Relaxed structures: R-3 BiI3(0001) on Pc Ag2ZnSiS4(010)

2 cells of BiI3(0001) on 2 of Ag2ZnSiS4(010), with [1-210] along [101]; the film is strained by +4.0% and −2.2% in the plane and −0.1% along its normal. The learned potential PET-MAD placed the film on the substrate, for up to three pairs of terminations. DFT then relaxed up to 6 Å on each side of the interface, with the rest of the substrate held and the rest of the film rigid, and the same atoms of each slab alone.

The interface (24 Ag, 12 Bi, 36 I, 48 S, 12 Si and 12 Zn atoms), relaxed in r2SCAN+rVV10:
144
Lattice="-0.0649 7.8577 0 -12.8041 0 0 0 0 51.2" pbc="T T F"
S -9.111 6.219 6.632
S -2.709 6.219 6.632
S -8.763 1.838 6.957
S -2.361 1.838 6.957
Ag -6.874 5.83 7.512
Ag -0.472 5.83 7.512
S -11.722 0.064 7.559
S -5.319 0.064 7.559
Zn -6.648 1.883 7.697
Zn -0.246 1.883 7.697
Si -9.566 0.031 7.772
Si -3.163 0.031 7.772
Ag -9.454 4.118 7.985
Ag -3.052 4.118 7.985
S -12.057 3.829 8.33
S -5.655 3.829 8.33
S -9.016 7.838 9.858
Ag -6.467 7.834 9.913
S -2.614 7.838 9.858
Ag -0.065 7.834 9.913
Si -12.796 3.986 10.335
Si -6.394 3.986 10.335
S -8.525 4.074 10.405
S -2.123 4.074 10.405
Zn -9.613 5.993 11.11
Zn -3.211 5.993 11.11
Ag -9.718 1.981 11.169
Ag -3.316 1.981 11.169
S -11.953 5.757 11.16
S -5.551 5.757 11.16
S -12.208 2.172 11.305
S -5.806 2.172 11.305
S -9.026 6.128 13.382
S -2.624 6.128 13.382
S -8.75 1.79 13.539
S -2.348 1.79 13.539
Ag -6.543 5.905 13.516
Ag -0.141 5.905 13.516
Zn -6.426 2.027 13.555
Zn -0.024 2.027 13.555
S -11.713 0.139 14.307
S -5.311 0.139 14.307
Si -9.587 0.037 14.406
Si -3.185 0.037 14.406
Ag -9.635 3.929 14.61
Ag -3.233 3.929 14.61
S -12.156 3.872 14.782
S -5.754 3.872 14.782
S -8.988 7.801 16.433
S -2.586 7.801 16.433
Ag -6.402 0 16.605
Ag 0 0 16.605
Si -12.821 3.966 16.809
Si -6.419 3.966 16.809
S -8.544 4.068 16.908
S -2.143 4.068 16.908
Ag -9.712 1.976 17.699
Ag -3.31 1.976 17.699
S -11.983 5.719 17.676
S -5.581 5.719 17.676
Zn -9.659 5.955 17.66
Zn -3.257 5.955 17.66
S -12.194 2.199 17.833
S -5.792 2.199 17.833
S -9.042 6.13 19.921
S -2.639 6.119 19.915
Ag -0.154 5.95 20.036
Ag -6.556 5.957 20.033
S -8.741 1.843 20.072
S -2.337 1.826 20.067
Zn -12.799 2.063 20.094
Zn -6.401 2.059 20.097
S -11.702 0.163 20.825
S -5.303 0.162 20.847
Si -9.575 0.077 20.909
Si -3.174 0.061 20.904
Ag -3.269 3.921 21.233
S -12.159 3.919 21.293
Ag -9.618 3.928 21.291
S -5.806 3.921 21.325
S -8.932 7.774 22.927
S -2.521 7.755 22.922
Ag -12.688 0.136 23.205
Ag -6.294 0.099 23.248
Si -12.787 3.947 23.355
Si -6.409 3.946 23.401
S -2.146 3.968 23.543
Zn -9.88 5.795 23.508
Zn -3.476 5.784 23.535
S -8.569 3.965 23.639
Ag -3.6 1.918 23.789
Ag -9.905 1.858 24.163
S -12.019 5.758 24.201
S -5.601 5.735 24.26
S -5.891 2.25 24.51
S -12.306 2.256 24.48
I -9.268 0.607 27
I -2.926 4.399 27.243
I -0.734 0.234 27.257
I -4.909 0.293 27.326
I -7.264 4.36 27.414
I -11.327 4.298 27.456
Bi -11.45 1.705 29.034
Bi -7.095 1.734 29.016
Bi -0.746 5.634 29.097
Bi -5.063 5.654 29.089
I -5.038 3.035 30.845
I -0.759 2.998 30.814
I -11.436 6.996 30.848
I -7.217 7.054 30.81
I -9.269 2.856 30.89
I -2.89 6.861 30.942
I -9.231 0.398 34.212
I -4.975 0.426 34.207
I -0.736 0.538 34.176
I -2.862 4.327 34.212
I -11.41 4.355 34.207
I -7.171 4.467 34.176
Bi -11.361 1.786 35.982
Bi -2.882 1.791 36.005
Bi -9.316 5.72 36.005
Bi -4.992 5.715 35.982
I -0.707 3.047 37.809
I -9.274 3.155 37.785
I -5.014 3.179 37.773
I -7.141 6.976 37.809
I -11.449 7.108 37.773
I -2.904 7.084 37.785
I -0.665 0.539 41.076
I -9.227 0.554 41.066
I -4.97 0.677 41.058
I -7.099 4.468 41.076
I -2.857 4.483 41.066
I -11.405 4.606 41.058
Bi -7.132 1.94 42.857
Bi -2.787 1.936 42.855
Bi -9.221 5.865 42.855
Bi -0.762 5.869 42.857
I -9.254 3.332 44.634
I -0.694 3.324 44.645
I -7.129 7.253 44.645
I -2.884 7.26 44.634
I -4.953 3.189 44.657
I -11.388 7.118 44.657

The strained slab of R-3 BiI3(0001) alone (12 Bi and 36 I atoms), relaxed in r2SCAN+rVV10:
48
Lattice="-0.0649 7.8577 0 -12.8041 0 0 0 0 30.72" pbc="T T F"
I -4.999 0.245 6.718
I -0.75 0.256 6.715
I -9.296 0.388 6.699
I -11.43 4.176 6.722
I -7.185 4.185 6.715
I -2.931 4.316 6.695
Bi -11.462 1.641 8.503
Bi -7.118 1.638 8.501
Bi -5.091 5.569 8.502
Bi -0.749 5.564 8.498
I -9.28 2.902 10.3
I -5.029 3.025 10.294
I -0.783 3.035 10.275
I -2.909 6.83 10.299
I -11.465 6.953 10.292
I -7.215 6.963 10.274
I -0.739 0.541 13.544
I -7.173 4.47 13.544
I -9.234 0.401 13.58
I -4.978 0.429 13.575
I -2.864 4.33 13.58
I -11.412 4.358 13.575
Bi -11.364 1.79 15.35
Bi -4.995 5.718 15.35
Bi -2.884 1.794 15.373
Bi -9.319 5.723 15.373
I -5.017 3.182 17.141
I -11.452 7.111 17.141
I -0.709 3.05 17.177
I -9.277 3.158 17.152
I -7.144 6.979 17.177
I -2.907 7.087 17.152
I -0.668 0.542 20.444
I -9.23 0.557 20.433
I -4.973 0.68 20.425
I -7.102 4.471 20.444
I -2.86 4.486 20.433
I -11.407 4.609 20.425
Bi -7.135 1.944 22.225
Bi -2.789 1.939 22.222
Bi -9.224 5.868 22.222
Bi -0.765 5.872 22.225
I -4.956 3.193 24.025
I -9.256 3.335 24.002
I -0.697 3.327 24.013
I -11.39 7.122 24.025
I -7.131 7.256 24.013
I -2.887 7.263 24.002
